Relaxed structures: Pnma LaInO3(110) on P-3m1 BaMg2As2(0001)

2 cells of LaInO3(110) on 7 of BaMg2As2(0001), with [1-1-1] along [5-4-10]; the film is strained by +3.3% and +0.9% in the plane and −1.8% along its normal. The learned potential PET-MAD placed the film on the substrate, for up to three pairs of terminations. DFT then relaxed up to 6 Å on each side of the interface, with the rest of the substrate held and the rest of the film rigid, and the same atoms of each slab alone.

The interface (42 As, 21 Ba, 32 In, 32 La, 42 Mg and 96 O atoms), relaxed in r2SCAN+rVV10:
265
Lattice="-2.234 11.6083 0 -8.9361 -7.7389 0 0 0 56" pbc="T T F"
Mg -8.941 -2.578 7.221
Mg -4.473 -2.578 7.221
Mg -6.707 1.292 7.221
Mg -2.239 1.292 7.221
Mg -8.941 5.161 7.221
Mg -4.473 5.161 7.221
Mg -2.239 9.03 7.221
As -8.939 -5.159 7.798
As -6.705 -1.289 7.798
As -2.237 -1.289 7.798
As -8.939 2.58 7.798
As -4.471 2.58 7.798
As -6.705 6.449 7.798
As -2.237 6.449 7.798
Ba -8.934 -7.734 9.995
Ba -6.7 -3.865 9.995
Ba -8.934 0.005 9.995
Ba -4.466 0.005 9.995
Ba -6.7 3.874 9.995
Ba -2.232 3.874 9.995
Ba -4.466 7.744 9.995
As -8.936 -2.58 12.101
As -4.468 -2.58 12.101
As -6.702 1.29 12.101
As -2.234 1.29 12.101
As -8.936 5.159 12.101
As -4.468 5.159 12.101
As -2.234 9.029 12.101
Mg -8.936 -5.159 12.899
Mg -6.702 -1.29 12.899
Mg -2.234 -1.29 12.899
Mg -8.936 2.58 12.899
Mg -4.468 2.58 12.899
Mg -6.702 6.449 12.899
Mg -2.234 6.449 12.899
Mg -8.936 -2.58 14.797
Mg -4.468 -2.58 14.797
Mg -6.702 1.29 14.797
Mg -2.234 1.29 14.797
Mg -8.936 5.159 14.797
Mg -4.468 5.159 14.797
Mg -2.234 9.029 14.797
As -8.936 -5.159 15.595
As -6.702 -1.29 15.595
As -2.234 -1.29 15.595
As -8.936 2.58 15.595
As -4.468 2.58 15.595
As -6.702 6.449 15.595
As -2.234 6.449 15.595
Ba -6.702 -3.869 17.713
Ba -8.936 0 17.713
Ba -4.468 0 17.713
Ba 0 0 17.713
Ba -6.702 3.869 17.713
Ba -2.234 3.869 17.713
Ba -4.468 7.739 17.713
As -8.936 -2.58 19.83
As -4.468 -2.58 19.83
As -6.702 1.29 19.83
As -2.234 1.29 19.83
As -8.936 5.159 19.83
As -4.468 5.159 19.83
As -2.234 9.029 19.83
Mg -8.936 -5.159 20.628
Mg -6.702 -1.29 20.628
Mg -2.234 -1.29 20.628
Mg -8.936 2.58 20.628
Mg -4.468 2.58 20.628
Mg -6.702 6.449 20.628
Mg -2.234 6.449 20.628
Mg -8.936 -2.58 22.526
Mg -4.468 -2.58 22.526
Mg -6.702 1.29 22.526
Mg -2.234 1.29 22.526
Mg -8.936 5.159 22.526
Mg -4.468 5.159 22.526
Mg -2.234 9.029 22.526
As -8.936 -5.159 23.324
As -6.702 -1.29 23.324
As -2.234 -1.29 23.324
As -8.936 2.58 23.324
As -4.468 2.58 23.324
As -6.702 6.449 23.324
As -2.234 6.449 23.324
Ba -4.457 0 25.317
Ba -6.627 -3.817 25.405
Ba -6.724 3.912 25.446
Ba -2.256 3.901 25.406
Ba -2.254 11.536 25.428
Ba -9.012 0.004 25.481
Ba -4.4 7.651 25.635
As -6.814 1.341 27.196
As -8.8 -2.562 27.337
As -2.298 1.305 27.285
As -4.314 -2.545 27.456
As -8.978 4.933 27.645
Mg -9.045 -5.091 27.958
Mg -6.246 -0.933 28.171
Mg -4.793 2.446 28.242
As -4.629 5.126 28.207
As -2.142 8.823 28.284
Mg -2.176 -1.254 28.439
Mg -2.103 6.082 28.631
Mg -6.939 6.709 28.599
Mg -8.741 2.342 28.768
O -9.041 -5.085 29.894
In -7.288 -6.211 30.13
O -5.89 -4.573 30.144
O -6.056 -0.918 30.077
O -2.439 -0.592 30.238
O -4.852 2.197 30.154
La -7.732 -2.777 30.382
La -2.352 1.786 30.362
O -1.251 5.884 30.366
In -9.806 0.2 30.799
O -8.685 2.004 30.763
In -4.941 4.217 30.918
In -4.245 -1.414 31.042
La -6.483 1.081 31.694
O -8.164 -0.743 31.932
O -5.01 6.077 31.904
O -3.222 3.398 32.004
La -3.041 10.462 32.087
O -9.243 5.094 32.153
O -5.58 -2.573 32.324
O -1.256 1.135 32.33
La -7.293 6.707 32.345
O -8.524 -3.654 32.386
O -4.347 0.236 32.422
O -6.441 3.637 32.407
O -4.963 9.236 32.361
La -1.729 5.108 32.543
O -2.119 7.997 32.528
In -8.425 3.464 33.253
In -4.11 7.46 33.295
In -7.409 -2.127 33.445
In -3.08 1.674 33.424
O -10.494 3.148 33.92
La -8.568 -5.619 34.052
O -7.803 1.644 34.126
O -6.04 7.317 34.199
O -3.337 5.711 34.319
La -4.065 -1.667 34.356
O -1.766 3.093 34.531
O -9.26 -1.803 34.555
O -6.883 -3.901 34.663
O -2.414 0.057 34.739
La -9.851 0.517 34.744
La -5.319 4.344 34.716
O -6.31 -0.895 34.761
O -4.645 2.118 34.766
O -7.889 4.865 34.843
O -3.515 8.775 34.978
In -6.325 1.068 35.712
In -1.857 4.937 35.712
In -7.441 6.872 35.714
In -2.973 10.741 35.714
O -9.047 -6.616 36.367
O -4.58 -2.747 36.367
La -7.278 -2.21 36.659
La -2.81 1.66 36.659
O -10.2 2.043 36.673
O -5.732 5.912 36.673
O -6.389 2.939 36.845
O -1.921 6.809 36.845
O -7.865 0.128 36.943
O -3.397 3.997 36.943
O -9.284 -3.521 37.11
O -4.816 0.348 37.11
La -8.631 3.846 37.13
La -4.163 7.715 37.13
O -6.529 -5.016 37.422
O -2.061 -1.146 37.422
In -8.59 -5.346 38.077
In -4.122 -1.476 38.077
In -9.707 0.46 38.078
In -5.238 4.329 38.078
O -6.184 -1.803 38.734
O -1.716 2.066 38.734
La -6.312 0.938 39.025
O -10.128 4.439 39.042
La -1.844 4.807 39.025
O -5.66 8.308 39.042
O -7.08 4.662 39.212
O -2.612 8.532 39.212
O -8.554 1.846 39.309
O -4.086 5.716 39.309
La -5.434 -4.611 39.496
O -9.214 -1.124 39.483
La -0.966 -0.741 39.496
O -4.746 2.745 39.483
O -8.135 -4.075 39.788
O -3.667 -0.206 39.788
In -7.504 -2.084 40.445
In -3.036 1.785 40.445
In -8.622 3.72 40.443
In -4.154 7.589 40.443
O -6.876 -0.095 41.098
O -2.408 3.775 41.098
O -5.795 -3.044 41.404
La -9.575 0.443 41.39
O -1.327 0.826 41.404
La -5.107 4.312 41.39
O -8.686 5.592 41.576
O -4.218 9.461 41.576
O -10.162 2.78 41.674
O -5.694 6.65 41.674
O -7.113 3.001 41.841
O -2.645 6.87 41.841
La -8.694 -5.11 41.861
La -4.226 -1.241 41.861
O -8.826 -2.363 42.153
O -4.358 1.506 42.153
In -6.419 1.176 42.808
In -1.951 5.046 42.808
In -7.535 6.981 42.809
In -3.067 10.851 42.809
O -8.504 0.853 43.497
O -4.036 4.723 43.497
La -8.602 3.544 43.717
La -4.134 7.413 43.717
O -7.167 -4.238 43.834
O -5.723 -0.625 43.77
O -2.699 -0.369 43.834
O -1.256 3.244 43.77
O -8.557 -7.096 44.048
O -4.089 -3.226 44.048
La -7.739 -1.916 44.22
La -3.271 1.954 44.22
O -7.103 5.395 44.283
O -2.635 9.265 44.283
O -5.988 2.455 44.466
O -1.52 6.325 44.466
In -8.61 -5.157 45.108
In -4.142 -1.287 45.108
In -9.91 0.531 45.248
In -5.441 4.401 45.248
O -9.25 2.51 45.85
O -4.782 6.379 45.85
O -8.732 -3.267 46.246
O -5.716 -2.222 46.247
O -8.205 -0.421 46.153
O -4.263 0.602 46.246
O -1.248 1.648 46.247
O -3.737 3.449 46.153
La -7.288 7.156 46.236
La -2.82 11.025 46.236
O -7.032 -5.68 46.534
O -2.564 -1.81 46.534
La -6.539 1.305 46.516
La -2.071 5.174 46.516
O -6.744 3.763 46.974
O -2.276 7.632 46.974
In -8.72 4.008 47.269
In -4.252 7.877 47.269
In -7.423 -1.857 47.541
In -2.955 2.013 47.541
O -10.516 4.052 48.163
O -6.048 7.922 48.163
O -6.284 -0.228 48.285
O -1.816 3.642 48.285
La -8.677 -5.054 48.378
La -4.209 -1.184 48.378
O -7.271 -3.416 48.799
O -2.803 0.453 48.799

The strained slab of Pnma LaInO3(110) alone (32 In, 32 La and 96 O atoms), relaxed in r2SCAN+rVV10:
160
Lattice="-2.234 11.6083 0 -8.9361 -7.7389 0 0 0 33.6" pbc="T T F"
O -5.416 -1.073 7.258
O -0.948 2.797 7.258
La -7.242 -2.213 7.64
La -2.773 1.657 7.638
O -6.592 -4.402 7.76
O -2.124 -0.532 7.759
O -9.647 -1.471 7.882
O -5.179 2.4 7.882
In -8.352 -5.299 8.518
In -3.884 -1.429 8.518
In -9.452 0.325 8.757
In -4.984 4.195 8.757
O -9.419 2.313 9.082
O -4.951 6.182 9.082
O -7.632 -0.485 9.52
O -3.165 3.385 9.52
La -7.336 6.753 9.547
La -2.868 10.623 9.547
O -8.458 -3.553 9.799
O -5.452 -2.509 9.811
O -3.99 0.317 9.798
La -6.108 1.27 9.829
O -0.984 1.361 9.811
La -1.64 5.139 9.829
O -9.268 5.333 9.904
O -4.8 9.202 9.904
O -6.518 3.852 10.198
O -2.05 7.721 10.198
In -8.573 3.511 10.809
In -4.105 7.38 10.809
In -7.313 -2.126 10.933
In -2.845 1.743 10.933
O -10.571 3.247 11.592
O -6.103 7.116 11.593
O -7.83 1.718 11.77
O -3.362 5.587 11.77
La -8.442 -5.594 11.854
La -3.974 -1.724 11.854
O -9.226 -1.818 12.01
O -4.758 2.052 12.009
O -6.203 -0.835 12.213
O -1.735 3.035 12.213
O -6.875 -3.79 12.272
O -2.408 0.08 12.271
La -9.86 0.492 12.325
La -5.391 4.361 12.325
O -8.064 4.86 12.556
O -3.596 8.729 12.557
In -6.319 1.063 13.247
In -1.851 4.933 13.247
In -7.435 6.868 13.249
In -2.967 10.737 13.249
O -9.042 -6.62 13.902
O -4.574 -2.751 13.902
La -7.273 -2.214 14.195
La -2.805 1.656 14.195
O -10.195 2.039 14.209
O -5.727 5.908 14.209
O -6.384 2.935 14.38
O -1.916 6.805 14.38
O -7.859 0.124 14.479
O -3.391 3.993 14.479
O -9.279 -3.525 14.645
O -4.811 0.344 14.645
La -8.626 3.842 14.665
La -4.158 7.711 14.665
O -6.523 -5.02 14.958
O -2.055 -1.15 14.958
In -8.584 -5.35 15.612
In -4.116 -1.48 15.612
In -9.701 0.455 15.613
In -5.233 4.325 15.613
O -6.178 -1.808 16.269
O -1.71 2.062 16.269
La -6.307 0.934 16.561
O -10.123 4.435 16.577
La -1.839 4.803 16.561
O -5.655 8.304 16.577
O -7.075 4.658 16.747
O -2.607 8.527 16.747
O -8.548 1.842 16.845
O -4.08 5.711 16.845
La -5.428 -4.615 17.032
O -9.209 -1.128 17.019
La -0.96 -0.745 17.032
O -4.741 2.741 17.019
O -8.129 -4.079 17.324
O -3.661 -0.21 17.324
In -7.498 -2.088 17.981
In -3.03 1.781 17.981
In -8.616 3.716 17.978
In -4.148 7.585 17.978
O -6.871 -0.099 18.633
O -2.403 3.771 18.633
O -5.79 -3.048 18.94
La -9.57 0.439 18.926
O -1.321 0.822 18.94
La -5.102 4.308 18.926
O -8.681 5.588 19.111
O -4.213 9.457 19.111
O -10.156 2.776 19.21
O -5.688 6.646 19.21
La -8.689 -5.114 19.396
La -4.221 -1.245 19.396
O -7.108 2.996 19.377
O -2.64 6.866 19.377
O -8.82 -2.367 19.689
O -4.352 1.502 19.689
In -6.413 1.172 20.343
In -1.945 5.041 20.343
In -7.53 6.977 20.345
In -3.062 10.847 20.345
O -8.499 0.849 21.033
O -4.031 4.719 21.033
O -5.718 -0.629 21.306
O -1.25 3.24 21.306
La -8.597 3.539 21.253
La -4.129 7.409 21.253
O -7.161 -4.243 21.369
O -2.693 -0.373 21.369
O -8.551 -7.1 21.584
O -4.083 -3.23 21.584
La -7.734 -1.92 21.756
La -3.266 1.95 21.756
O -7.097 5.391 21.818
O -2.629 9.26 21.818
O -5.982 2.451 22.001
O -1.514 6.321 22.001
In -8.605 -5.161 22.643
In -4.136 -1.291 22.643
In -9.904 0.527 22.784
In -5.436 4.396 22.784
O -9.244 2.506 23.385
O -4.776 6.375 23.385
O -8.2 -0.425 23.689
O -3.732 3.445 23.689
O -8.726 -3.271 23.782
O -5.71 -2.226 23.782
O -4.258 0.598 23.782
O -1.242 1.644 23.782
La -7.283 7.152 23.771
La -2.815 11.021 23.771
O -7.027 -5.684 24.069
O -2.558 -1.814 24.069
La -6.534 1.301 24.052
La -2.066 5.17 24.052
O -6.739 3.759 24.51
O -2.271 7.628 24.51
In -8.714 4.004 24.804
In -4.246 7.873 24.804
In -7.418 -1.861 25.077
In -2.95 2.009 25.077
O -10.51 4.048 25.698
O -6.042 7.918 25.698
O -6.279 -0.232 25.821
O -1.81 3.637 25.821
La -8.672 -5.058 25.914
La -4.204 -1.189 25.914
O -7.265 -3.42 26.335
O -2.797 0.449 26.335

The interface (42 As, 21 Ba, 32 In, 32 La, 42 Mg and 96 O atoms), relaxed in r2SCAN+rVV10:
265
Lattice="-2.234 11.6083 0 -8.9361 -7.7389 0 0 0 56" pbc="T T F"
Mg -8.941 -2.578 7.334
Mg -4.473 -2.578 7.334
Mg -6.707 1.292 7.334
Mg -2.239 1.292 7.334
Mg -8.941 5.161 7.334
Mg -4.473 5.161 7.334
Mg -2.239 9.03 7.334
As -8.939 -5.159 7.911
As -6.705 -1.289 7.911
As -2.237 -1.289 7.911
As -8.939 2.58 7.911
As -4.471 2.58 7.911
As -6.705 6.449 7.911
As -2.237 6.449 7.911
Ba -8.934 -7.734 10.108
Ba -6.7 -3.865 10.108
Ba -8.934 0.005 10.108
Ba -4.466 0.005 10.108
Ba -6.7 3.874 10.108
Ba -2.232 3.874 10.108
Ba -4.466 7.744 10.108
As -8.936 -2.58 12.214
As -4.468 -2.58 12.214
As -6.702 1.29 12.214
As -2.234 1.29 12.214
As -8.936 5.159 12.214
As -4.468 5.159 12.214
As -2.234 9.029 12.214
Mg -8.936 -5.159 13.012
Mg -6.702 -1.29 13.012
Mg -2.234 -1.29 13.012
Mg -8.936 2.58 13.012
Mg -4.468 2.58 13.012
Mg -6.702 6.449 13.012
Mg -2.234 6.449 13.012
Mg -8.936 -2.58 14.91
Mg -4.468 -2.58 14.91
Mg -6.702 1.29 14.91
Mg -2.234 1.29 14.91
Mg -8.936 5.159 14.91
Mg -4.468 5.159 14.91
Mg -2.234 9.029 14.91
As -8.936 -5.159 15.708
As -6.702 -1.29 15.708
As -2.234 -1.29 15.708
As -8.936 2.58 15.708
As -4.468 2.58 15.708
As -6.702 6.449 15.708
As -2.234 6.449 15.708
Ba -6.702 -3.869 17.825
Ba -8.936 0 17.825
Ba -4.468 0 17.825
Ba 0 0 17.825
Ba -6.702 3.869 17.825
Ba -2.234 3.869 17.825
Ba -4.468 7.739 17.825
As -8.936 -2.58 19.943
As -4.468 -2.58 19.943
As -6.702 1.29 19.943
As -2.234 1.29 19.943
As -8.936 5.159 19.943
As -4.468 5.159 19.943
As -2.234 9.029 19.943
Mg -8.936 -5.159 20.741
Mg -6.702 -1.29 20.741
Mg -2.234 -1.29 20.741
Mg -8.936 2.58 20.741
Mg -4.468 2.58 20.741
Mg -6.702 6.449 20.741
Mg -2.234 6.449 20.741
Mg -8.936 -2.58 22.638
Mg -4.468 -2.58 22.638
Mg -6.702 1.29 22.638
Mg -2.234 1.29 22.638
Mg -8.936 5.159 22.638
Mg -4.468 5.159 22.638
Mg -2.234 9.029 22.638
As -8.936 -5.159 23.437
As -6.702 -1.29 23.437
As -2.234 -1.29 23.437
As -8.936 2.58 23.437
As -4.468 2.58 23.437
As -6.702 6.449 23.437
As -2.234 6.449 23.437
Ba -2.289 3.819 25.433
Ba -8.904 -7.672 25.509
Ba -4.483 -0.055 25.452
Ba -6.785 3.992 25.52
Ba -6.611 -3.85 25.604
Ba -8.951 -0.074 25.591
Ba -4.374 7.781 25.804
As -8.948 -2.758 27.181
As -6.742 1.419 27.187
As -2.327 1.208 27.379
As -8.992 5.278 27.988
As -3.853 -2.244 28.105
Mg -9.224 -5.144 28.186
Mg -4.698 2.58 28.194
Mg -8.685 2.671 28.454
As -1.737 8.676 28.497
As -4.533 5.13 28.674
Mg -1.874 5.946 28.71
Mg -1.398 -1.165 28.846
Mg -5.468 -0.059 28.883
Mg -6.77 6.761 28.928
O -4.965 1.645 29.924
La -7.503 -2.858 30.019
O -0.724 2.891 30.062
O -9.729 -1.949 30.303
O -6.08 -1.087 30.351
O -5.279 -4.048 30.518
O -0.849 -0.162 30.451
La -2.667 1.43 30.461
In -4.211 -2.179 31.03
In -5.221 3.872 31.021
In -8.468 -6.166 31.131
In -9.87 0.019 31.084
O -3.601 -0.153 31.903
O -7.983 -3.966 31.971
La -6.144 0.506 32.134
O -4.776 8.696 32.129
O -6.651 2.856 32.236
O -3.563 3.032 32.19
La -1.543 4.462 32.154
O -9.094 4.841 32.17
O -8.197 -0.734 32.427
O -9.876 1.684 32.375
O -5.399 5.458 32.441
O -2.23 6.763 32.477
La -7.548 6.582 32.626
La -3.177 10.324 32.576
O -1.059 1.548 32.715
O -5.427 -2.33 32.86
In -8.581 3.143 33.32
In -4.159 7.012 33.326
In -7.445 -2.556 33.534
In -3.019 1.236 33.6
O -9.477 -2.861 34.191
O -5.043 1.078 34.157
La -9.707 -0.12 34.403
La -5.25 3.74 34.383
O -6.787 -4.405 34.532
O -2.315 -0.553 34.506
O -10.418 3.53 34.591
O -5.936 7.364 34.62
O -7.474 4.567 34.678
O -3.043 8.474 34.673
O -8.036 1.627 34.791
O -3.607 5.455 34.829
La -8.718 -5.762 34.858
La -4.25 -1.93 34.88
O -2.474 2.557 35.15
O -6.946 -1.298 35.174
In -6.366 0.661 35.831
In -1.898 4.53 35.831
In -7.484 6.465 35.829
In -3.016 10.334 35.829
O -5.738 2.65 36.484
O -1.27 6.52 36.484
O -9.125 -4.168 36.791
O -4.657 -0.299 36.791
La -8.437 3.188 36.776
La -3.969 7.057 36.776
O -5.314 -3.272 36.962
O -0.846 0.598 36.962
O -9.024 5.525 37.061
O -4.556 9.395 37.061
La -7.556 -2.365 37.247
La -3.088 1.504 37.247
O -10.443 1.876 37.227
O -5.975 5.745 37.227
O -7.688 0.382 37.54
O -3.22 4.251 37.54
In -8.631 -5.752 38.195
In -4.163 -1.882 38.195
In -9.749 0.051 38.194
In -5.281 3.921 38.194
O -7.343 3.594 38.851
O -2.875 7.463 38.851
La -7.471 6.335 39.143
La -3.003 10.204 39.143
O -9.053 -1.772 39.159
O -4.585 2.097 39.159
O -6.005 -1.549 39.329
O -1.537 2.32 39.329
O -7.479 -4.365 39.427
O -3.011 -0.496 39.427
La -6.593 0.787 39.614
O -10.373 4.273 39.601
La -2.125 4.656 39.614
O -5.905 8.143 39.601
O -9.293 1.322 39.906
O -4.825 5.191 39.906
In -7.547 -2.491 40.56
In -3.079 1.378 40.56
In -8.663 3.313 40.562
In -4.195 7.182 40.562
O -8.035 5.303 41.215
O -3.567 9.172 41.215
La -8.5 -5.769 41.507
La -4.032 -1.899 41.507
O -6.954 2.353 41.522
O -2.486 6.223 41.522
O -7.611 -0.62 41.693
O -3.143 3.25 41.693
O -9.087 -3.431 41.792
O -4.619 0.438 41.792
O -6.038 -3.211 41.958
La -9.853 0.287 41.978
O -1.57 0.659 41.958
La -5.385 4.157 41.978
O -9.985 3.034 42.271
O -5.516 6.903 42.271
In -6.46 0.77 42.926
In -1.992 4.639 42.926
In -7.578 6.573 42.925
In -3.11 10.443 42.925
O -7.372 -5.435 43.528
O -2.904 -1.565 43.528
La -7.552 -2.538 43.825
La -3.084 1.331 43.825
O -6.871 4.725 43.903
O -2.402 8.595 43.903
O -8.332 1.055 44.031
O -3.864 4.925 44.031
O -9.813 -1.702 44.196
O -5.345 2.167 44.196
O -5.944 -0.825 44.276
O -1.476 3.045 44.276
La -8.845 3.404 44.285
La -4.376 7.273 44.285
O -4.829 -3.743 44.601
O -0.361 0.127 44.601
In -8.688 -5.633 45.182
In -4.22 -1.763 45.182
In -9.869 0.145 45.411
In -5.401 4.014 45.411
O -8.011 -3.688 45.794
O -3.543 0.181 45.794
La -6.336 0.674 46.253
O -9.913 2.111 46.26
La -1.868 4.544 46.253
O -5.445 5.981 46.26
O -9.247 5.203 46.399
O -4.779 9.073 46.399
O -7.092 3.02 46.478
O -2.624 6.889 46.478
O -8.262 -0.628 46.644
O -3.794 3.241 46.644
La -5.37 -4.634 46.747
La -0.902 -0.764 46.747
O -5.595 -2.045 46.926
O -1.127 1.824 46.926
In -7.769 -2.447 47.508
In -3.301 1.423 47.508
In -8.804 3.407 47.505
In -4.336 7.276 47.505
O -9.596 -3.287 48.195
O -5.128 0.582 48.195
O -6.839 -4.053 48.542
O -2.371 -0.184 48.542
La -8.624 -5.438 48.67
La -4.156 -1.569 48.67
O -10.351 3.88 48.673
O -5.883 7.75 48.673

The strained slab of Pnma LaInO3(110) alone (32 In, 32 La and 96 O atoms), relaxed in r2SCAN+rVV10:
160
Lattice="-2.234 11.6083 0 -8.9361 -7.7389 0 0 0 32" pbc="T T F"
La -7.245 -2.524 6.695
O -9.405 -1.646 6.669
La -2.777 1.351 6.7
O -4.941 2.222 6.667
O -5.629 -0.936 6.848
O -1.156 2.936 6.847
O -5.232 -3.777 7.171
O -0.765 0.094 7.171
In -8.624 -5.958 7.869
In -4.157 -2.088 7.869
In -9.677 -0.077 7.867
In -5.21 3.792 7.866
O -7.919 -3.876 8.456
O -3.452 -0.008 8.455
La -6.003 0.574 8.668
La -1.533 4.445 8.668
O -9.124 4.903 8.732
O -4.657 8.772 8.732
O -9.816 1.678 8.889
O -5.347 5.545 8.89
O -7.986 -0.77 9.012
O -3.515 3.095 9.005
O -6.651 2.87 9.093
La -7.56 6.62 9.119
O -2.183 6.74 9.092
La -3.093 10.489 9.119
O -5.428 -2.167 9.572
O -0.96 1.702 9.572
In -8.585 3.198 9.956
In -4.116 7.067 9.956
In -7.44 -2.557 10.198
In -2.972 1.312 10.197
O -9.478 -2.876 10.779
O -5.01 0.995 10.779
O -6.755 -4.396 11.101
O -2.287 -0.527 11.101
La -9.681 -0.115 11.105
La -5.213 3.753 11.105
O -10.408 3.505 11.177
O -5.94 7.375 11.177
O -7.475 4.579 11.345
O -3.007 8.449 11.345
La -8.673 -5.749 11.546
La -4.206 -1.88 11.546
O -8.086 1.639 11.465
O -3.618 5.508 11.465
O -7.053 -1.274 11.847
O -2.587 2.596 11.846
In -6.366 0.671 12.455
In -1.898 4.54 12.455
In -7.484 6.475 12.453
In -3.016 10.344 12.453
O -5.739 2.66 13.107
O -1.27 6.53 13.107
O -9.125 -4.158 13.414
O -4.657 -0.289 13.414
La -8.437 3.198 13.4
La -3.969 7.067 13.4
O -5.314 -3.262 13.586
O -0.846 0.608 13.586
O -9.024 5.535 13.684
O -4.556 9.405 13.684
La -7.556 -2.355 13.871
La -3.088 1.514 13.871
O -10.444 1.886 13.851
O -5.975 5.755 13.851
O -7.688 0.392 14.163
O -3.22 4.261 14.163
In -8.632 -5.742 14.819
In -4.163 -1.872 14.819
In -9.749 0.062 14.818
In -5.281 3.931 14.818
O -7.343 3.604 15.475
O -2.875 7.473 15.475
O -9.053 -1.762 15.783
O -4.585 2.107 15.783
La -7.472 6.345 15.766
La -3.003 10.214 15.766
O -6.005 -1.539 15.953
O -1.537 2.33 15.953
O -7.479 -4.355 16.05
O -3.011 -0.486 16.05
La -6.593 0.797 16.237
O -10.374 4.283 16.224
La -2.125 4.666 16.237
O -5.905 8.153 16.224
O -9.294 1.332 16.529
O -4.826 5.201 16.529
In -7.547 -2.481 17.184
In -3.079 1.388 17.184
In -8.663 3.323 17.186
In -4.195 7.192 17.186
O -8.036 5.313 17.839
O -3.567 9.182 17.839
La -8.5 -5.758 18.131
La -4.032 -1.889 18.131
O -6.954 2.363 18.145
O -2.486 6.233 18.145
O -7.611 -0.609 18.317
O -3.143 3.26 18.317
O -9.087 -3.421 18.415
O -4.619 0.449 18.415
O -6.038 -3.201 18.582
La -9.853 0.297 18.602
O -1.57 0.669 18.582
La -5.385 4.167 18.602
O -9.985 3.044 18.894
O -5.517 6.913 18.894
In -6.46 0.78 19.55
In -1.992 4.65 19.55
In -7.578 6.583 19.549
In -3.11 10.453 19.549
O -7.372 -5.425 20.152
O -2.905 -1.555 20.152
La -7.552 -2.528 20.448
La -3.084 1.341 20.448
O -6.871 4.735 20.526
O -2.403 8.605 20.526
O -8.333 1.065 20.654
O -3.865 4.935 20.654
O -9.814 -1.692 20.82
O -5.346 2.177 20.82
O -5.945 -0.815 20.9
O -1.477 3.055 20.9
La -8.845 3.414 20.908
La -4.377 7.283 20.908
O -4.83 -3.732 21.225
O -0.361 0.137 21.225
In -8.688 -5.623 21.806
In -4.22 -1.753 21.806
In -9.869 0.155 22.035
In -5.401 4.024 22.035
O -8.011 -3.678 22.418
O -3.543 0.191 22.418
La -6.336 0.684 22.876
O -9.913 2.121 22.884
La -1.868 4.554 22.876
O -5.445 5.991 22.884
O -9.247 5.213 23.023
O -4.779 9.083 23.023
O -7.092 3.03 23.101
O -2.624 6.899 23.101
O -8.262 -0.618 23.268
O -3.794 3.252 23.268
La -5.37 -4.623 23.371
La -0.902 -0.754 23.371
O -5.595 -2.035 23.55
O -1.127 1.834 23.55
In -7.769 -2.437 24.132
In -3.301 1.433 24.132
In -8.804 3.417 24.129
In -4.336 7.286 24.129
O -9.596 -3.277 24.819
O -5.128 0.592 24.819
O -6.839 -4.043 25.166
O -2.371 -0.173 25.166
La -8.624 -5.428 25.294
La -4.156 -1.559 25.294
O -10.351 3.891 25.297
O -5.883 7.76 25.297
